Relaxed surfaces of Sc5Ta2N8 (C2/m)

Miller indices refer to the conventional cell with roughly a = 11.0 Å, b = 6.2 Å, c = 5.5 Å, beta = 109.9°. A slab's termination, or an adsorbate's site, needn't be the most stable one. Unless it was free, the lattice is the bulk crystal's, which may come from another functional.

A (221) slab (40 N, 25 Sc and 10 Ta atoms), relaxed in r2SCAN:
75
Lattice="6.3162 0 0 0.1437 12.6 0 0 0 24.0582" pbc="T T F"
N 1.731 11.027 7.414
N 1.585 1.596 7.619
Sc 6.291 3.24 7.616
N 4.548 4.55 7.592
N 1.712 4.563 7.636
Sc 3.121 6.311 7.578
N 1.78 8.117 7.644
Sc 6.358 9.432 7.601
N 4.801 11.031 7.647
Sc 3.117 0.019 7.662
N 4.703 1.598 7.673
Ta 3.125 3.183 7.736
N 4.605 8.061 7.701
Sc 0.159 12.579 7.697
Ta 3.101 9.573 7.83
N 3.171 3.141 9.69
N 3.174 6.338 9.742
Ta 4.827 7.834 9.693
N 6.185 0.122 9.843
N 3.251 0.179 9.817
N 6.263 3.168 9.797
Sc 1.534 4.779 9.835
Sc 4.724 4.766 9.81
Sc 1.565 7.908 9.788
N 6.219 9.314 9.755
N 3.257 9.423 9.779
Sc 4.832 11.05 9.829
Sc 1.556 1.578 9.863
Ta 4.692 1.609 9.894
N 6.271 6.363 9.943
N 4.767 7.882 11.869
Sc 3.079 0.046 12.01
N 1.396 1.453 12.022
N 4.778 1.505 11.967
Sc 6.27 3.186 12.029
N 4.827 4.92 12.036
Sc 3.144 6.326 12.048
N 1.554 7.912 12.034
Sc 3.183 9.486 12.029
Sc 6.341 9.486 12.029
N 4.813 11.06 12.024
Ta 0.148 12.581 11.975
N 1.445 4.867 12.091
Ta 6.219 6.391 12.084
N 1.6 11.09 12.189
N 6.268 0.009 14.115
Sc 1.499 1.607 14.248
Sc 4.69 1.594 14.223
Ta 1.531 4.764 14.165
Sc 4.667 4.794 14.195
N 2.972 6.194 14.241
N 6.354 6.251 14.215
Sc 1.535 7.922 14.23
N 3.049 0.035 14.317
N 6.276 3.204 14.261
N 3.11 9.549 14.279
N 0.148 9.658 14.303
Sc 4.802 11.064 14.271
N 3.052 3.232 14.368
Ta 1.539 11.138 14.365
Ta 3.266 9.4 16.228
Ta 3.098 3.189 16.322
N 4.512 1.81 16.422
Sc 6.249 3.133 16.442
N 1.521 4.774 16.385
N 4.638 4.777 16.439
Sc 3.107 6.353 16.396
Sc 6.208 6.393 16.362
N 1.566 7.941 16.411
N 1.762 10.911 16.357
N 4.587 10.855 16.415
Sc 3.102 0.062 16.48
N 1.675 1.823 16.466
Sc 6.325 9.541 16.457
N 4.636 7.946 16.644

A (20-1) slab (24 N, 15 Sc and 6 Ta atoms), relaxed in r2SCAN with the first 15 atoms held:
45
Lattice="6.2524 0 0 -3.1262 6.2919 0 0 0 26.3497" pbc="T T F"
N 3.126 0.051 11.936
N 0 0.004 12.138
Sc 1.587 1.597 12.149
Sc 4.665 1.597 12.149
Sc -1.563 4.743 12.149
Sc 1.563 4.743 12.149
N 0 3.19 12.159
N 3.126 3.142 12.361
Sc 0 0.032 14.392
N 1.498 1.744 14.391
N 4.754 1.744 14.391
Ta 3.126 3.062 14.37
Ta 0 3.293 14.414
N -1.628 4.611 14.392
N 1.628 4.611 14.392
N 3.126 3.166 7.414
Sc 1.603 1.652 7.74
Sc 4.649 1.652 7.74
Sc -1.595 4.677 7.744
Sc 1.595 4.677 7.744
N 3.126 0.044 7.782
N 0 3.162 7.77
N 3.126 6.281 7.834
Ta 3.126 0.118 9.906
N 1.501 1.458 9.896
N 4.751 1.458 9.896
Sc 0 3.163 9.937
N -1.514 4.87 9.897
N 1.514 4.87 9.897
Ta 3.126 6.214 9.892
N 0 3.208 16.439
Sc 1.569 1.65 16.622
Sc 4.684 1.65 16.622
Sc -1.538 4.727 16.623
Sc 1.538 4.727 16.623
N 0 0.083 16.703
N 3.126 3.179 16.69
N 0 6.283 16.841
Ta 0 0.169 18.698
Ta 0 6.222 18.754
N 1.655 1.431 18.852
N 4.598 1.431 18.852
Sc 3.126 3.209 18.88
N -1.679 4.95 18.853
N 1.679 4.95 18.853

A (111) slab (48 N, 30 Sc and 12 Ta atoms), relaxed in r2SCAN:
90
Lattice="8.3075 0 0 2.2436 12.4315 0 0 0 25.1529" pbc="T T F"
Sc 5.717 6.968 7.496
N 6.252 1.966 8.042
N 6.724 5.342 7.995
N 7.269 8.077 7.957
N 7.897 11.458 8.052
Sc 7.717 3.352 8.321
Sc 8.829 9.59 8.337
Ta 7.145 0.372 8.513
N 0.66 1.446 8.573
Ta 8.403 6.522 8.642
N 1.777 7.637 8.579
N 1.166 4.669 8.803
N 2.311 10.8 8.81
Sc 3.97 12.134 9.22
Sc 2.262 2.705 9.277
Sc 2.892 5.874 9.273
Sc 3.385 9.005 9.284
N 4.75 7.116 9.382
N 3.525 0.897 9.63
N 4.133 4.083 9.676
N 5.243 10.312 9.661
Ta 6.954 11.525 9.751
Sc 5.299 2.2 9.89
Ta 5.849 5.201 9.958
Sc 6.488 8.481 10.011
N 6.994 3.639 10.349
N 8.101 9.851 10.341
N 6.446 0.317 10.362
N 7.643 6.527 10.429
Sc 8.886 4.698 10.935
Sc 9.979 10.94 10.881
N 3.582 12.052 11.339
N 1.888 2.965 11.382
N 2.47 5.851 11.354
N 2.984 9.166 11.365
Sc 3.002 1.017 11.766
Ta 3.595 4.192 11.838
Sc 4.1 7.261 11.759
Ta 4.754 10.455 11.798
N 5.336 5.399 11.966
N 6.437 11.598 12.001
N 5.88 8.569 12.125
N 4.76 2.349 12.159
Sc 5.972 0.477 12.576
Sc 6.537 3.556 12.594
Sc 7.094 6.693 12.576
Sc 7.652 9.83 12.559
N 8.308 4.817 13.028
N 9.429 11.037 12.994
N 7.752 1.788 13.152
N 8.853 7.987 13.187
Ta 2.286 9.194 13.315
Ta 1.127 2.931 13.355
Sc 1.782 6.125 13.393
Sc 2.879 12.369 13.386
N 2.299 1.334 13.814
N 2.897 4.22 13.788
N 3.412 7.535 13.799
N 3.993 10.421 13.771
Sc 5.303 8.688 14.218
Sc 4.21 2.446 14.272
N 6.546 6.859 14.724
N 5.499 0.638 14.791
N 6.087 3.535 14.812
N 7.195 9.747 14.804
Sc 7.7 4.905 15.142
Ta 8.34 8.185 15.195
Sc 8.89 11.186 15.263
Ta 7.235 1.861 15.402
N 0.112 0.057 15.523
N 0.638 3.074 15.492
N 1.748 9.303 15.476
N 1.131 6.27 15.771
Sc 1.911 1.252 15.933
Sc 2.496 4.381 15.869
Sc 2.99 7.512 15.88
Sc 3.619 10.681 15.876
N 3.57 2.586 16.343
N 4.715 8.717 16.35
Ta 5.785 6.864 16.511
Ta 4.8 0.583 16.64
N 4.104 5.749 16.574
N 5.221 11.94 16.58
Sc 5.359 3.796 16.816
Sc 6.472 10.034 16.832
N 6.292 1.928 17.101
N 7.937 11.42 17.111
N 6.919 5.309 17.196
N 7.464 8.044 17.158
Sc 8.472 6.418 17.657
